Relaxed structures: amorphous Ge46S40Te14

A learned potential made each cell by melting and quenching, and DFT then relaxed it at 0 K.

A cell of the glass, with its volume free (Ge46S40Te14), relaxed in r2SCAN+rVV10:
100
Lattice="13.8334 0 0 0 13.8334 0 0 0 13.8334" pbc="T T T"
Ge 7.053 5.593 0.147
Ge 4.176 3.678 0.16
Ge 7.487 0.432 0.304
S 5.938 9.068 0.322
S 4.201 11.923 0.438
Ge 1.714 12.415 0.353
S 8.216 12.179 0.714
S 13.658 6.693 0.984
Ge 12.959 2.953 1.097
S 11.032 4.039 1.108
Ge 0.864 4.776 1.132
Ge 11.361 6.309 1.178
Ge 7.985 9.029 1.242
Ge 5.212 13.79 1.417
Te 3.14 1.708 1.585
S 5.733 4.411 1.567
S 8.237 6.769 1.634
S 8.475 1.84 1.773
Ge 4.794 10.133 1.909
S 3.129 8.605 1.988
Te 11.918 12.345 2.325
Ge 9.346 12.164 2.708
S 13.43 1.954 3.12
Te 1.57 12.061 3.09
S 1.756 4.774 3.254
Ge 9.528 0.696 3.415
S 11.26 6.658 3.464
Ge 1.952 9.559 3.595
Ge 8.361 10.039 3.566
S 5.605 13.19 3.603
Ge 3.727 3.353 3.852
S 0.317 8.275 4.222
Ge 5.884 10.786 4.167
Ge 11.974 0.386 4.293
Ge 9.787 8.036 4.421
Ge 6.015 1.602 4.607
S 6.055 7.798 4.614
Ge 12.592 9.955 4.711
Ge 0.427 3.489 4.836
S 7.492 4.603 5.039
S 2.288 1.992 5.21
S 8.263 1.253 5.425
S 3.361 9.949 5.402
Ge 7.847 6.771 5.65
S 3.23 6.225 5.863
Ge 0.478 13.448 5.868
Ge 4.402 8.099 6.083
S 11.146 8.62 6.098
Ge 8.72 3.337 6.428
Te 11.267 3.85 6.388
S 2.816 12.973 6.543
Ge 9.079 10.712 6.572
S 10.382 12.604 6.732
S 5.329 1.509 6.836
Te 13.713 11.034 7.074
Te 6.416 11.497 7.396
Ge 2.873 1.28 7.549
S 0.451 7.53 7.644
S 0.07 1.157 7.664
Ge 2.264 6.248 7.858
Ge 7.018 0.417 8.104
S 1.871 4.091 8.076
Ge 2.519 11.214 8.067
Te 7.391 6.733 8.327
S 8.021 3.196 8.537
Ge 5.146 8.177 8.491
Ge 5.898 4.336 8.562
Ge 11.499 11.792 8.601
Ge 11.913 4.274 8.947
Te 9.538 9.494 8.987
S 11.238 6.414 9.304
Ge 13.221 13.611 9.341
S 3.711 6.717 9.477
Ge 13.245 7.367 9.644
Ge 0.424 4.254 9.764
Ge 6.54 11.435 10.001
S 13.041 9.533 10.364
Te 1.707 12.605 10.41
S 11.05 2.903 10.468
Te 5.489 13.759 10.501
Te 4.985 9.534 10.699
Ge 8.781 11.056 10.911
Te 9.783 13.42 10.867
S 0.655 6.13 10.991
Ge 12.798 1.542 11.083
Ge 1.547 9.902 11.123
Ge 6.25 4.506 11.174
S 0.902 2.718 11.251
Ge 7.679 1.189 11.651
S 9.083 7.511 11.947
S 4.836 2.856 12.049
S 5.674 6.362 12.385
Ge 12.633 10.968 12.398
Te 8.519 4.071 12.481
Ge 11.288 7.279 12.596
Ge 9.105 9.522 12.907
S 0.845 10.245 13.437
Te 12.371 0.789 13.557
S 2.577 5.184 13.592
S 11.307 9.523 13.708

A cell of the glass, with its volume free (Ge46S40Te14), relaxed in r2SCAN+rVV10:
100
Lattice="13.7162 0 0 0 13.7162 0 0 0 13.7162" pbc="T T T"
Ge 11.421 12.76 0.084
Ge 7.234 3.261 0.297
Te 12.923 1.286 0.734
Te 7.82 5.767 0.727
Ge 0.574 9.036 0.839
S 9.117 10.279 1.396
Ge 4.159 5.903 1.5
Ge 1.05 4.377 1.825
S 12.624 11.389 1.843
S 12.583 4.875 1.931
Ge 5.197 8.103 1.961
S 5.435 12.385 2.164
Ge 4.18 0.885 2.32
S 2.131 6.162 2.578
Ge 10.95 10.093 2.633
S 2.009 12.529 2.559
Te 6.627 2.4 2.72
S 3.321 9.168 2.747
S 11.692 8.027 2.808
S 1.579 2.582 3.045
Ge 7.452 7.937 3.129
Ge 11.976 1.417 3.244
Ge 5.029 4.405 3.243
Ge 3.775 11.289 3.197
Ge 7.449 11.985 3.593
Ge 0.368 11.538 3.834
S 9.952 0.559 3.872
Ge 12.024 3.849 3.863
Te 9.57 4.775 4.075
S 6.748 9.862 4.384
Ge 3.253 3.217 4.504
Ge 10.153 7.494 4.538
S 4.034 1.143 4.683
S 13.146 13.697 4.685
Te 6.053 6.218 4.843
S 10.5 10.728 4.797
Ge 0.257 6.461 5.099
Ge 11.062 12.873 5.218
S 13.416 4.204 5.512
Ge 4.217 11.607 5.583
Te 6.403 12.966 6.004
S 2.421 6.339 6.434
S 2.24 12.32 6.527
Ge 8.05 5.02 6.591
S 4.259 9.623 6.72
Te 11.916 7.121 6.774
Ge 7.239 10.166 6.849
Ge 3.064 4.14 6.853
S 8.471 8.065 6.935
S 6.774 3.056 7.02
Ge 12.675 9.678 7.08
S 11.099 12.936 7.411
Te 10.657 3.575 7.732
S 1.469 2.984 7.807
Ge 2.663 10.639 7.922
Ge 9.465 11.382 8.184
S 1.078 9.079 8.277
Ge 5.234 3.982 8.393
Ge 8.091 0.491 8.539
S 5.89 6.311 8.469
S 4.264 0.831 8.602
Ge 2.272 7.082 8.634
Ge 7.845 7.637 9.017
S 0.571 0.118 9.27
Te 11.314 9.816 9.491
Ge 9.228 2.46 9.629
S 0.528 6.103 9.567
Te 6.61 9.874 9.739
Ge 12.252 3.774 9.823
S 3.283 11.379 9.919
Ge 2.679 13.583 9.859
Ge 6.083 0.658 9.972
Ge 1.138 3.845 9.965
S 9.207 12.733 10.097
Ge 4.442 7.221 10.171
Ge 10.047 7.501 10.286
Ge 6.058 3.017 10.721
S 8.064 4.059 10.796
S 11.191 1.943 10.884
S 3.715 5.144 11.007
Ge 0.307 0.763 11.521
Te 11.304 5.58 11.549
Ge 0.066 10.323 11.539
Ge 7.947 11.395 11.593
S 12.718 12.454 11.929
S 2.608 0.506 11.961
Ge 3.068 9.142 11.958
Te 5.851 12.944 12.111
Ge 6.996 7.126 12.185
S 9.185 8.182 12.304
S 5.32 3.016 12.897
S 1.698 7.409 12.87
S 12.452 9.014 12.981
Ge 10.129 10.385 12.966
Ge 11.006 2.95 13.103
Ge 2.971 5.574 13.068
Te 5.576 9.216 13.344
S 1.806 10.681 13.258
S 1.507 3.899 13.404
Te 8.963 1.324 13.699

A cell of the glass, with its volume free (Ge46S40Te14), relaxed in r2SCAN+rVV10:
100
Lattice="13.7668 0 0 0 13.7668 0 0 0 13.7668" pbc="T T T"
S 1.57 9.475 0.175
Te 6.998 10.386 0.175
Te 13.212 6.245 0.337
S 1.023 2.801 0.431
Ge 2.018 11.747 0.485
Te 8.072 0.241 0.551
S 12.42 13.221 0.639
Te 11.071 2.794 0.76
S 7.455 4.221 0.875
Ge 11.303 9.418 0.953
Te 9.84 7.191 1.106
S 3.574 5.002 1.308
S 3.98 1.268 1.433
Ge 3.213 8.577 1.601
Ge 1.323 4.78 1.674
Ge 13.639 8.532 1.819
Ge 1.634 0.96 1.938
S 10.089 10.814 2.142
Ge 9.859 0.875 2.502
S 4.145 10.363 2.584
Ge 6.833 2.962 2.722
S 6.086 7.204 2.84
Ge 11.553 12.524 2.78
S 1.643 7.689 3.024
S 0.397 11.047 3.356
Ge 4.145 2.679 3.473
Ge 2.736 11.886 3.729
S 8.926 2.615 3.833
Ge 6.438 12.653 3.841
S 1.771 2.171 4.003
S 12.58 4.165 3.998
Ge 6.39 5.282 3.957
S 12.176 8.099 4.019
Ge 1.174 4.471 4.23
Ge 7.654 8.279 4.243
S 8.622 12.948 4.488
S 12.097 0.893 4.825
Ge 13.1 9.899 4.972
Ge 11.268 6.155 5.221
Te 5.333 0.978 5.32
S 7.966 6.122 5.458
S 11.301 11.079 5.647
Ge 8.191 1.174 5.674
Te 4.3 5.063 5.658
Ge 3.822 8.57 5.672
Ge 12.404 2.889 5.843
S 3.375 11.089 5.934
Ge 5.684 11.318 5.928
S 6.201 9.069 6.089
Ge 12.053 13.054 6.401
S 0.701 9.222 6.596
S 10.491 3.487 6.839
S 0.451 3.226 7.003
S 0.426 12.916 7.003
S 12.453 6.5 7.183
Ge 6.366 5.845 7.269
S 7.19 3.605 7.761
S 3.625 8.313 7.999
Ge 0.431 10.935 8.026
Ge 2.553 6.301 8.102
Te 10.4 0.099 8.205
Ge 5.052 2.278 8.21
Ge 11.308 4.979 8.319
Ge 5.636 11.986 8.436
S 6.584 0.333 8.618
S 2.794 0.608 8.89
S 12.277 10.387 9.03
S 9.486 6.045 9.096
Ge 13.591 2.422 9.151
Ge 3.448 12.379 9.546
S 1.848 10.819 9.721
Ge 7.533 4.661 9.83
Ge 11.604 12.334 9.908
S 1.788 3.446 10.034
S 3.964 5.706 9.975
S 6.856 10.83 9.955
S 12.255 4.143 10.096
Ge 5.462 7.61 10.106
Te 0.895 7.483 10.408
S 5.184 2.596 10.705
Te 8.854 2.477 10.95
Ge 6.625 0.752 11.024
Ge 2.953 1.695 11.027
Te 13.477 13.74 11.102
S 8.934 8.252 11.277
Ge 10.057 6.22 11.513
S 4.029 8.984 11.493
Ge 2.18 5.411 11.568
Ge 12.404 7.467 11.697
Ge 5.545 10.561 11.793
Te 10.029 11.47 11.759
Te 4.014 12.66 12.184
Ge 12.103 9.945 12.433
Te 6.157 6.299 12.59
Ge 10.877 0.407 12.821
Ge 13.637 11.878 12.953
Ge 7.955 8.088 13.262
Ge 3.677 6.926 13.44
Ge 8.664 2.691 13.606
Ge 3.358 3.017 13.62

A cell of the glass, with its volume free (Ge46S40Te14), relaxed in r2SCAN+rVV10:
100
Lattice="13.7155 0 0 0 13.7155 0 0 0 13.7155" pbc="T T T"
Ge 6.694 7.462 0.036
Ge 12.634 8.734 0.135
Te 7.812 2.582 0.237
S 1.126 5.811 0.227
Ge 11.404 6.345 0.353
Ge 2.401 12.091 0.441
Ge 1.66 1.054 0.637
Ge 5.278 1.516 0.751
Ge 0.746 3.593 1.047
S 13.219 0.095 1.204
Te 11.7 3.527 1.206
Te 1.162 9.797 1.239
S 4.126 3.614 1.296
Te 4.247 7.982 1.291
S 7.465 11.424 1.47
Ge 9.91 1.231 1.798
Ge 7.583 9.154 1.751
Te 7.434 5.603 1.931
S 3.967 11.707 2.151
Ge 9.819 6.635 2.355
S 9.636 8.856 2.606
S 6.041 1.037 2.949
Ge 3.147 3.148 3.218
S 1.181 4.175 3.226
Ge 12.936 12.791 3.187
S 2.431 1.002 3.429
Ge 4.333 13.483 3.435
Ge 5.419 6.743 3.527
Ge 0.23 10.513 3.638
Te 10.44 12.125 3.552
S 9.423 2.187 3.811
S 6.348 8.995 3.76
Ge 11.512 3.101 4.036
Te 12.929 8.154 3.97
Ge 4.08 10.219 4.67
Te 10.558 5.753 4.755
S 2.819 7.005 4.844
S 4.465 3.624 4.965
S 13.175 0.314 5.098
S 1.717 11.098 5.26
S 4.649 12.525 5.422
S 6.705 6.355 5.834
Ge 11.516 12.725 5.872
Ge 3.228 5.162 6.009
Ge 0.848 7.439 6.225
Ge 7.114 8.628 6.165
Ge 10.853 8.593 6.237
Ge 6.311 0.45 6.319
S 7.946 12.318 6.316
Te 0.709 4.464 6.387
S 7.743 3.216 6.467
Ge 8.56 5.341 6.598
S 4.87 9.234 6.837
Ge 1.221 9.952 7.239
S 11.199 3.219 7.325
Ge 9.644 13.478 7.296
Te 12.327 10.754 7.428
S 12.104 7.144 7.6
Ge 9.242 2.141 7.716
S 4.125 5.513 7.975
Ge 9.037 9.276 8.144
S 3.008 11.603 8.445
S 2.226 1.78 8.49
S 5.927 0.368 8.587
Ge 7.636 11.385 8.577
Ge 2.341 6.772 8.749
Ge 5.084 2.588 8.855
Ge 0.862 3.547 8.871
S 12.636 0.381 9.018
Ge 8.839 6.033 9.034
S 7.474 7.828 9.049
Ge 4.928 10.227 9.007
Ge 12.316 2.544 9.179
S 9.511 12.596 9.322
Ge 11.272 6.752 9.736
S 3.889 7.937 10.035
S 10.697 9.061 9.978
Ge 8.756 2.356 10.158
Te 7.152 4.403 10.34
S 1.756 4.99 10.362
Ge 2.484 12.255 10.528
Ge 2.652 1.062 10.616
S 4.431 2.223 11.18
S 0.446 11.748 11.19
Te 10.974 3.194 11.302
Te 0.129 8.296 11.336
Ge 12.781 13.675 11.39
S 7.791 9.944 11.783
S 0.854 1.6 11.888
Ge 13.535 5.623 11.898
Ge 8.076 0.861 12.011
Ge 2.765 8.28 11.982
Ge 9.841 9.067 12.05
S 6.358 13.109 12.025
Te 3.931 10.765 12.243
S 9.546 6.932 12.683
S 9.649 13.099 12.686
Ge 7.868 11.79 13.035
S 11.158 10.399 13.242
Ge 3.434 6.096 13.263

A cell of the glass, with its volume free (Ge46S40Te14), relaxed in r2SCAN+rVV10:
100
Lattice="13.7125 0 0 0 13.7125 0 0 0 13.7125" pbc="T T T"
Ge 8.198 13.47 0.043
S 1.354 0.615 0.209
Te 5.49 0.658 0.302
Te 8.907 3.305 0.62
S 0.336 10.863 0.607
S 1.495 4.61 0.68
Ge 9.126 8.577 0.719
Ge 13.073 12.977 0.83
S 13.094 7.621 1.007
Ge 7.127 5.611 1.149
Ge 11.313 6.21 1.076
Ge 7.174 9.902 1.236
Ge 5.239 7.41 1.336
Ge 12.304 9.707 1.307
Ge 0.067 2.774 1.362
Ge 3.636 3.725 1.365
S 3.387 11.695 1.751
S 8.146 11.852 2.007
S 9.827 7.313 2.407
S 12.139 4.659 2.556
Ge 4.749 13.247 2.589
S 10.997 1.332 2.797
Ge 10.24 3.447 2.835
S 5.78 9.169 2.755
Ge 1.276 5.772 2.917
Te 4.006 5.816 3.115
S 11.361 10.662 3.137
S 3.695 1.261 3.556
Ge 6.817 12.458 3.801
S 0.632 9.079 3.889
Ge 7.02 4.322 4.174
S 0.395 0.302 4.284
S 1.388 3.802 4.277
S 7.645 0.735 4.391
Ge 12.051 1.01 4.736
S 9.339 4.211 4.68
Ge 12.728 10.251 4.887
S 6.926 6.472 4.994
Ge 1.26 7.359 5.29
S 7.532 10.882 5.254
Te 3.072 11.673 5.323
S 12.706 6.438 5.545
S 4.222 8.51 5.512
Ge 3.895 0.453 5.648
Ge 0.4 12.175 5.638
Ge 13.608 4.42 5.779
S 10.933 13.164 5.795
Te 9.478 7.816 6.042
Ge 6.291 0.826 6.191
S 11.991 2.821 6.161
Ge 5.036 6.45 6.392
Te 6.179 3.322 6.799
Ge 11.325 9.576 6.949
S 2.688 1.591 7.101
S 1.1 9.009 7.152
Ge 4.268 9.96 7.179
Ge 6.647 10.861 7.363
S 0.196 12.406 7.835
Ge 8.61 3.481 8.022
Ge 7.825 8.637 7.993
Ge 11.721 13.406 7.972
Te 0.959 4.654 8.149
Ge 6.865 13.288 8.226
Ge 13.299 1.887 8.323
Ge 9.792 6.223 8.381
S 6.253 7.104 8.367
Ge 12.977 8.528 8.413
Te 10.278 11.296 8.638
Ge 2.783 13.537 8.694
Ge 12.465 6.16 8.752
Ge 2.372 9.974 8.889
Te 8.946 0.9 9.073
S 5.193 0.227 9.64
S 9.38 8.239 9.591
Te 2.757 7.412 9.753
S 11.903 2.986 9.945
S 1.789 1.375 10.257
S 4.018 4.063 10.306
S 13.287 9.563 10.365
Te 7.641 3.688 10.657
S 5.902 9.417 10.936
Ge 5.275 2.215 11.07
S 12.761 6.2 11.089
Ge 0.058 3.959 11.213
Ge 5.549 5.333 11.347
Te 2.603 11.546 11.544
Ge 4.59 7.691 11.58
Ge 0.658 7.964 11.684
Te 12.313 13.017 11.688
Ge 10.988 1.733 11.825
Ge 1.112 13.655 11.82
S 7.819 12.004 12.037
Ge 10.367 5.004 12.706
Te 8.228 6.903 12.653
Ge 6.214 10.651 12.797
S 12.45 3.171 13.112
Ge 4.282 12.053 13.426
S 5.451 4.459 13.526
S 3.662 8.259 13.536
S 10.646 9.941 13.506

A cell of the glass, with its volume free (Ge46S40Te14), relaxed in r2SCAN+rVV10:
100
Lattice="13.7565 0 0 0 13.7565 0 0 0 13.7565" pbc="T T T"
S 1.582 7.574 0.487
S 10.732 3.477 0.841
Ge 2.649 9.654 0.782
Te 7.7 0.758 0.987
Te 5.533 10.761 0.979
Ge 8.12 10.82 1.013
Ge 2.62 3.902 1.241
Ge 10.987 5.814 1.182
S 12.102 0.026 1.258
S 1.854 0.97 1.314
S 4.683 2.729 1.304
Ge 13.481 1.777 1.445
Ge 4.97 0.329 1.623
Te 8.572 8.288 1.613
S 7.478 4.715 1.662
S 0.899 10.96 1.704
S 13.293 5.411 1.852
S 3.928 5.796 2.144
Ge 5.904 8.522 2.579
Ge 8.824 12.664 2.603
Ge 8.903 2.994 2.91
Ge 0.36 7.452 2.88
Ge 5.523 4.204 3.092
Ge 13.449 3.598 3.197
Ge 11.13 13.346 3.197
Ge 1.732 10.835 3.722
S 1.874 3.646 3.778
Ge 2.294 6.001 3.769
S 10.033 5.017 3.916
S 3.004 9.007 3.87
S 3.022 12.66 4.04
S 10.323 9.984 4.076
S 10.838 1.484 4.299
S 6.5 9.925 4.33
Ge 11.92 11.501 4.686
S 6.89 6.453 4.832
Ge 12.005 4.585 4.947
Te 7.656 12.935 4.973
S 0.116 10.525 5.272
Te 7.497 2.904 5.506
Te 12.579 7.053 5.463
S 3.388 6.118 5.68
S 0.345 0.372 5.821
Ge 9.166 10.892 5.796
Ge 6.139 8.36 5.934
Ge 8.603 5.394 5.978
S 4.044 1.357 6.135
Ge 2.561 13.444 6.056
Ge 9.396 0.998 6.206
Ge 3.368 8.395 6.213
S 10.975 11.974 6.689
Te 11.57 3.246 7.18
Te 8.408 8.997 7.447
Ge 0.041 1.812 7.566
S 1.497 3.493 7.61
Ge 0.649 7.1 7.603
S 2.497 12.001 7.672
Ge 0.106 12.304 7.823
Ge 3.499 2.529 7.984
S 4.657 4.417 8.063
Ge 12.704 5.321 8.62
S 13.69 9.017 8.67
S 7.938 12.884 8.79
S 13.663 0.543 9.286
Te 8.389 2.851 9.284
S 3.409 7.933 9.305
S 10.696 6.083 9.436
Ge 11.52 8.97 9.545
S 3.806 1.012 9.583
Te 7.151 6.704 9.612
Ge 7.748 10.795 9.604
Ge 6.246 4.217 9.657
S 5.533 10.456 9.717
Ge 2.168 6.258 10.287
S 13.131 3.964 10.379
S 11.309 11.24 10.425
Ge 5.187 8.375 10.567
Ge 7.78 0.574 10.709
Ge 2.631 12.074 11.082
Ge 11.233 4.838 11.232
Ge 9.441 9.804 11.271
Te 10.398 1.006 11.509
Ge 3.791 1.773 11.726
Ge 5.377 3.709 11.91
Ge 12.398 8.374 11.891
Ge 1.142 7.967 11.991
S 2.414 9.918 12.182
S 0.799 12.99 12.178
Ge 9.671 3.295 12.501
Te 3.742 5.622 12.47
Te 4.776 13.285 12.646
Te 7.852 7.38 12.746
Ge 1.53 1.242 12.827
S 12.205 6.203 12.767
S 8.989 11.6 12.81
Ge 11.594 11.74 12.752
S 13.485 2.589 13.114
Ge 5.204 7.999 13.101
Ge 7.319 3.343 13.558
S 11.877 9.583 13.679
